Relaxed surfaces of AgAl3P2Te2 (P-4m2)

Miller indices refer to the conventional cell with roughly a = 4.0 Å, c = 12.4 Å. A slab's termination, or an adsorbate's site, needn't be the most stable one. Unless it was free, the lattice is the bulk crystal's, which may come from another functional.

A (001) slab (AgAl3P2Te2), relaxed in r2SCAN with the first 3 atoms held:
8
Lattice="4.0506 0 0 0 4.0506 0 0 0 24.7985" pbc="T T F"
Al 2.025 2.025 10.726
P 0 2.025 12.037
Al 0 0 13.345
Ag 0 0 7.217
Te 2.025 0 9.048
P 2.025 0 14.615
Al 2.025 2.025 15.97
Te 0 2.025 17.599
